Relaxed structures: Pm-3m VRh3(110) on Pnma CaSnO3(100)

2 cells of VRh3(110) on 1 of CaSnO3(100), with [1-10] along [001]; the film is strained by +4.6% and +3.4% in the plane and −2.1% along its normal. The learned potential PET-MAD placed the film on the substrate, for up to three pairs of terminations. DFT then relaxed up to 6 Å on each side of the interface, with the rest of the substrate held and the rest of the film rigid, and the same atoms of each slab alone.

The interface (14 Ca, 42 O, 30 Rh, 14 Sn and 10 V atoms), relaxed in r2SCAN+rVV10:
110
Lattice="5.5101 0 0 0 7.8854 0 0 0 46.08" pbc="T T F"
O 3.823 0.141 7.045
O 3.823 3.803 7.044
O 0.665 1.971 7.703
Ca 2.985 5.915 7.68
Sn 5.473 0.09 8.089
Ca 2.873 1.973 8.064
Sn 5.473 3.852 8.088
O 5.249 5.913 8.13
O 1.73 4.329 9.033
O 1.729 7.498 9.034
O 4.532 0.382 9.845
O 4.531 3.558 9.843
Ca 0.1 5.914 10.532
O 2.195 1.971 10.555
Sn 2.762 0.019 10.804
Sn 2.761 3.922 10.804
O 3.309 5.913 10.969
Ca 5.467 1.971 11.199
O 1.115 4.371 11.975
O 1.115 7.458 11.975
O 3.842 0.425 12.528
O 3.842 3.517 12.528
Ca 2.678 5.914 13.363
O 0.57 1.971 13.452
Sn 0 0 13.669
Sn 0 3.943 13.669
O 4.94 5.914 13.887
Ca 2.832 1.971 13.975
O 1.668 4.368 14.81
O 1.668 7.46 14.81
O 4.423 0.425 15.37
O 4.423 3.517 15.37
Ca 0.077 5.914 16.205
O 2.185 1.971 16.293
Sn 2.755 0 16.511
Sn 2.755 3.943 16.511
O 3.325 5.914 16.728
Ca 5.433 1.971 16.817
O 1.087 4.368 17.652
O 1.087 7.46 17.652
O 3.842 0.425 18.211
O 3.842 3.517 18.211
Ca 2.678 5.914 19.046
O 0.57 1.971 19.135
Sn 0 0 19.352
Sn 0 3.943 19.352
O 4.94 5.914 19.57
Ca 2.832 1.971 19.658
O 1.668 4.368 20.493
O 1.668 7.46 20.493
O 4.435 0.428 21.044
O 4.434 3.515 21.044
O 2.19 1.971 21.949
Ca 0.075 5.914 21.98
Sn 2.767 0.006 22.161
Sn 2.767 3.937 22.161
O 3.308 5.914 22.361
Ca 5.443 1.972 22.459
O 1.183 4.366 23.406
O 1.184 7.461 23.407
O 3.897 0.481 23.817
O 3.895 3.463 23.818
O 0.627 1.972 24.697
Ca 2.699 5.912 24.653
O 4.967 5.914 24.818
Sn 5.482 0.006 25.023
Sn 5.481 3.937 25.024
Ca 2.803 1.972 25.197
O 2.264 4.117 26.198
O 2.272 7.709 26.194
Rh 4.312 3.977 27.432
Rh 4.318 7.849 27.43
V 1.29 3.99 27.658
V 1.302 7.834 27.656
Rh 0.2 1.968 28.594
Rh 0.217 5.914 28.647
Rh 2.988 1.967 28.739
Rh 2.999 5.917 28.771
Rh 1.598 0.013 30.089
V 4.193 0.042 30.071
Rh 1.604 3.927 30.086
V 4.201 3.895 30.073
Rh 0.128 1.971 31.312
Rh 2.91 1.971 31.337
Rh 0.13 5.911 31.321
Rh 2.898 5.912 31.336
V 1.502 3.941 32.648
Rh 4.257 3.941 32.648
V 1.502 7.884 32.648
Rh 4.257 7.884 32.648
Rh 0.124 1.97 33.953
Rh 2.88 1.97 33.953
Rh 0.124 5.912 33.953
Rh 2.88 5.912 33.953
Rh 1.5 3.941 35.228
Rh 1.5 7.884 35.228
V 4.261 0.002 35.282
V 4.261 3.944 35.282
Rh 0.109 1.965 36.534
Rh 2.893 1.97 36.536
Rh 0.109 5.908 36.534
Rh 2.893 5.913 36.536
Rh 4.256 3.94 37.8
Rh 4.256 7.883 37.8
V 1.515 0.006 37.941
V 1.515 3.949 37.941
Rh 0.209 1.973 39.051
Rh 2.808 1.967 39.055
Rh 0.209 5.916 39.051
Rh 2.808 5.909 39.055

The strained slab of Pm-3m VRh3(110) alone (30 Rh and 10 V atoms), relaxed in r2SCAN+rVV10:
40
Lattice="5.5101 0 0 0 7.8854 0 0 0 25.6" pbc="T T F"
Rh 4.316 3.94 7.1
Rh 4.288 7.882 7.097
V 1.591 3.942 7.183
V 1.52 7.883 7.181
Rh 0.214 1.96 8.066
Rh 2.878 1.973 8.063
Rh 0.214 5.919 8.067
Rh 2.878 5.905 8.063
V 4.332 0 9.488
Rh 1.52 3.939 9.5
V 4.29 3.939 9.49
Rh 1.565 7.883 9.501
Rh 0.162 1.967 10.773
Rh 2.936 1.971 10.773
Rh 0.162 5.913 10.773
Rh 2.935 5.909 10.773
V 1.55 3.94 12.101
Rh 4.305 3.94 12.101
V 1.55 7.883 12.101
Rh 4.305 7.883 12.101
Rh 0.172 1.969 13.406
Rh 2.928 1.969 13.406
Rh 0.172 5.912 13.406
Rh 2.928 5.912 13.406
V 4.309 0.001 14.735
Rh 1.548 3.94 14.681
V 4.309 3.943 14.735
Rh 1.548 7.883 14.681
Rh 0.157 1.965 15.987
Rh 2.941 1.969 15.988
Rh 0.157 5.907 15.987
Rh 2.941 5.912 15.988
Rh 4.304 3.939 17.253
Rh 4.304 7.882 17.253
V 1.563 0.006 17.394
V 1.563 3.948 17.394
Rh 0.257 1.972 18.504
Rh 2.856 1.966 18.508
Rh 0.257 5.915 18.504
Rh 2.856 5.909 18.508

The interface (14 Ca, 42 O, 30 Rh, 14 Sn and 10 V atoms), relaxed in r2SCAN+rVV10:
110
Lattice="5.5101 0 0 0 7.8854 0 0 0 46.08" pbc="T T F"
O 3.823 0.141 6.945
O 3.823 3.803 6.944
O 0.665 1.971 7.603
Ca 2.985 5.915 7.58
Sn 5.473 0.09 7.989
Ca 2.873 1.973 7.964
Sn 5.473 3.852 7.988
O 5.249 5.913 8.03
O 1.73 4.329 8.932
O 1.729 7.498 8.934
O 4.532 0.382 9.745
O 4.531 3.558 9.743
Ca 0.1 5.914 10.432
O 2.195 1.971 10.455
Sn 2.762 0.019 10.704
Sn 2.761 3.922 10.704
O 3.309 5.913 10.869
Ca 5.467 1.971 11.099
O 1.115 4.371 11.874
O 1.115 7.458 11.875
O 3.842 0.425 12.428
O 3.842 3.517 12.428
Ca 2.678 5.914 13.263
O 0.57 1.971 13.352
Sn 0 0 13.569
Sn 0 3.943 13.569
O 4.94 5.914 13.787
Ca 2.832 1.971 13.875
O 1.668 4.368 14.71
O 1.668 7.46 14.71
O 4.423 0.425 15.27
O 4.423 3.517 15.27
Ca 0.077 5.914 16.105
O 2.185 1.971 16.193
Sn 2.755 0 16.411
Sn 2.755 3.943 16.411
O 3.325 5.914 16.628
Ca 5.433 1.971 16.717
O 1.087 4.368 17.552
O 1.087 7.46 17.552
O 3.842 0.425 18.111
O 3.842 3.517 18.111
Ca 2.678 5.914 18.946
O 0.57 1.971 19.034
Sn 0 0 19.252
Sn 0 3.943 19.252
O 4.94 5.914 19.47
Ca 2.832 1.971 19.558
O 1.668 4.368 20.393
O 1.668 7.46 20.393
O 4.436 0.415 20.953
O 4.436 3.528 20.953
O 2.182 1.971 21.806
Ca 0.053 5.915 21.855
Sn 2.763 0.009 22.08
Sn 2.762 3.933 22.08
Ca 5.446 1.971 22.316
O 3.279 5.914 22.25
O 1.166 4.393 23.285
O 1.168 7.435 23.286
O 3.868 0.561 23.741
O 3.866 3.384 23.743
O 0.814 1.972 24.506
O 4.751 5.915 24.486
Ca 2.553 5.912 24.649
Sn 5.464 0.034 24.857
Sn 5.465 3.908 24.856
Ca 2.892 1.97 25.349
O 2.509 4.207 26.367
O 2.51 7.615 26.366
Rh 5.359 5.911 26.52
Rh 0.267 1.967 26.774
V 1.279 7.746 27.65
V 1.279 4.076 27.651
Rh 4.099 0.002 27.791
Rh 4.1 3.935 27.791
Rh 2.473 1.969 28.884
Rh 5.489 5.911 29.018
Rh 2.72 5.911 29.054
Rh 5.125 1.968 29.162
V 3.924 0.016 30.294
Rh 1.253 3.938 30.328
V 3.925 3.92 30.294
Rh 1.253 7.884 30.327
Rh 2.637 1.968 31.57
Rh 2.549 5.911 31.639
Rh 5.316 5.911 31.615
Rh 5.455 1.968 31.664
V 1.212 3.94 32.923
Rh 3.967 3.94 32.923
V 1.212 7.882 32.923
Rh 3.967 7.882 32.923
Rh 2.61 1.968 34.244
Rh 5.359 1.968 34.196
Rh 2.61 5.91 34.244
Rh 5.359 5.91 34.196
Rh 1.215 3.939 35.452
Rh 1.215 7.882 35.452
V 3.938 3.942 35.58
V 3.938 7.884 35.58
Rh 5.262 1.964 36.769
Rh 5.262 5.907 36.769
Rh 2.573 1.965 36.929
Rh 2.573 5.908 36.929
V 1.165 0.002 37.884
V 1.165 3.944 37.884
Rh 4.08 3.936 38.049
Rh 4.08 7.879 38.049
Rh 0.797 1.975 39.134
Rh 0.797 5.918 39.134

The strained slab of Pm-3m VRh3(110) alone (30 Rh and 10 V atoms), relaxed in r2SCAN+rVV10:
40
Lattice="5.5101 0 0 0 7.8854 0 0 0 25.6" pbc="T T F"
Rh 0.957 1.969 6.574
Rh 0.957 5.911 6.574
Rh 3.979 3.94 7.691
Rh 3.979 7.882 7.691
V 1.119 3.939 7.819
V 1.119 7.882 7.819
Rh 2.539 1.968 8.836
Rh 2.539 5.911 8.836
Rh 5.254 1.968 8.903
Rh 5.254 5.911 8.903
V 3.909 3.939 10.135
V 3.909 7.882 10.135
Rh 1.196 3.939 10.236
Rh 1.196 7.882 10.236
Rh 2.57 1.968 11.492
Rh 5.318 1.968 11.495
Rh 2.57 5.911 11.492
Rh 5.318 5.911 11.495
V 1.186 3.939 12.803
Rh 3.941 3.939 12.803
V 1.186 7.882 12.803
Rh 3.941 7.882 12.803
Rh 2.584 1.968 14.125
Rh 5.333 1.968 14.076
Rh 2.584 5.91 14.125
Rh 5.333 5.91 14.076
Rh 1.189 3.939 15.332
Rh 1.189 7.882 15.332
V 3.912 3.941 15.461
V 3.912 7.884 15.461
Rh 5.236 1.964 16.65
Rh 5.236 5.907 16.65
Rh 2.547 1.965 16.809
Rh 2.547 5.908 16.809
V 1.139 0.002 17.764
V 1.139 3.944 17.764
Rh 4.054 3.936 17.93
Rh 4.054 7.879 17.93
Rh 0.771 1.975 19.015
Rh 0.771 5.918 19.015

The interface (14 Ca, 42 O, 30 Rh, 14 Sn and 10 V atoms), relaxed in r2SCAN+rVV10:
110
Lattice="5.5101 0 0 0 7.8854 0 0 0 46.08" pbc="T T F"
O 3.823 0.141 7.108
O 3.823 3.803 7.107
Ca 2.985 5.915 7.744
O 0.665 1.971 7.767
Ca 2.873 1.973 8.128
Sn 5.473 0.09 8.152
Sn 5.473 3.852 8.152
O 5.249 5.913 8.194
O 1.73 4.329 9.096
O 1.729 7.498 9.097
O 4.532 0.382 9.909
O 4.531 3.558 9.906
O 2.195 1.971 10.619
Ca 0.1 5.914 10.595
Sn 2.762 0.019 10.867
Sn 2.761 3.922 10.868
O 3.309 5.913 11.032
Ca 5.467 1.971 11.262
O 1.115 4.371 12.038
O 1.115 7.458 12.039
O 3.842 0.425 12.592
O 3.842 3.517 12.592
Ca 2.678 5.914 13.427
O 0.57 1.971 13.515
Sn 0 0 13.733
Sn 0 3.943 13.733
Ca 2.832 1.971 14.039
O 4.94 5.914 13.95
O 1.668 4.368 14.874
O 1.668 7.46 14.874
O 4.423 0.425 15.433
O 4.423 3.517 15.433
Ca 0.077 5.914 16.268
O 2.185 1.971 16.357
Sn 2.755 0 16.574
Sn 2.755 3.943 16.574
O 3.325 5.914 16.792
Ca 5.433 1.971 16.88
O 1.087 4.368 17.715
O 1.087 7.46 17.715
O 3.842 0.425 18.274
O 3.842 3.517 18.274
Ca 2.678 5.914 19.11
O 0.57 1.971 19.198
Sn 0 0 19.416
Sn 0 3.943 19.416
O 4.94 5.914 19.633
Ca 2.832 1.971 19.722
O 1.668 4.368 20.557
O 1.668 7.46 20.557
O 4.433 0.441 21.093
O 4.432 3.502 21.093
O 2.2 1.972 22.063
Ca 0.078 5.914 22.087
Sn 2.778 3.945 22.211
Sn 2.778 7.883 22.211
O 3.303 5.914 22.4
Ca 5.442 1.972 22.538
O 1.219 4.341 23.504
O 1.219 7.488 23.504
O 3.951 0.474 23.829
O 3.951 3.47 23.829
Ca 2.68 5.915 24.705
O 0.532 1.972 24.821
O 4.943 5.915 24.795
Ca 2.737 1.972 25.062
Sn 5.454 3.963 25.113
Sn 5.454 7.866 25.113
O 2.582 4.069 26.194
O 2.582 7.762 26.194
Rh 1.146 3.999 27.53
Rh 4.048 3.978 27.515
Rh 1.146 7.833 27.53
Rh 4.048 7.854 27.515
V 5.171 1.973 28.704
V 5.487 5.916 28.714
Rh 2.608 1.973 28.918
Rh 2.592 5.916 28.956
Rh 1.224 0.021 30.114
Rh 3.969 0.015 30.108
Rh 1.224 3.926 30.114
Rh 3.97 3.932 30.108
V 2.659 1.973 31.382
Rh 5.348 1.973 31.401
V 2.502 5.916 31.392
Rh 5.354 5.916 31.394
Rh 1.214 0.002 32.702
Rh 3.969 0.002 32.702
Rh 1.214 3.945 32.702
Rh 3.969 3.945 32.702
Rh 2.591 1.973 34.007
V 5.346 1.973 34.007
Rh 2.591 5.916 34.007
V 5.346 5.916 34.007
Rh 1.229 0.002 35.324
Rh 3.953 0.002 35.324
Rh 1.229 3.945 35.324
Rh 3.953 3.945 35.324
V 2.589 1.973 36.605
Rh 5.346 1.974 36.561
V 2.589 5.916 36.605
Rh 5.346 5.916 36.561
Rh 4.005 0 38.008
Rh 1.17 3.94 38.008
Rh 4.005 3.943 38.008
Rh 1.17 7.883 38.008
V 5.349 1.975 38.893
V 5.349 5.918 38.893
Rh 2.588 1.97 39.01
Rh 2.588 5.913 39.01

The strained slab of Pm-3m VRh3(110) alone (30 Rh and 10 V atoms), relaxed in r2SCAN+rVV10:
40
Lattice="5.5101 0 0 0 7.8854 0 0 0 25.6" pbc="T T F"
Rh 1.124 0.004 7.077
Rh 4.024 0.007 7.077
Rh 1.124 3.947 7.077
Rh 4.024 3.949 7.077
V 5.327 1.978 8.241
V 5.327 5.92 8.241
Rh 2.574 1.978 8.358
Rh 2.574 5.92 8.358
Rh 1.206 0.007 9.604
Rh 3.942 0.007 9.604
Rh 1.206 3.95 9.604
Rh 3.942 3.949 9.604
V 2.574 1.977 10.881
Rh 5.328 1.978 10.916
V 2.574 5.92 10.881
Rh 5.328 5.921 10.916
Rh 1.196 0.006 12.196
Rh 3.951 0.006 12.196
Rh 1.196 3.949 12.196
Rh 3.951 3.949 12.196
Rh 2.573 1.978 13.501
V 5.328 1.978 13.501
Rh 2.573 5.921 13.501
V 5.328 5.921 13.501
Rh 1.211 0.006 14.817
Rh 3.934 0.006 14.817
Rh 1.211 3.949 14.817
Rh 3.934 3.949 14.817
V 2.57 1.978 16.099
Rh 5.328 1.978 16.055
V 2.57 5.92 16.099
Rh 5.328 5.921 16.055
Rh 1.152 0.002 17.501
Rh 3.987 0.004 17.502
Rh 1.152 3.945 17.501
Rh 3.987 3.947 17.502
V 5.33 1.98 18.387
V 5.33 5.922 18.387
Rh 2.57 1.974 18.503
Rh 2.57 5.917 18.503
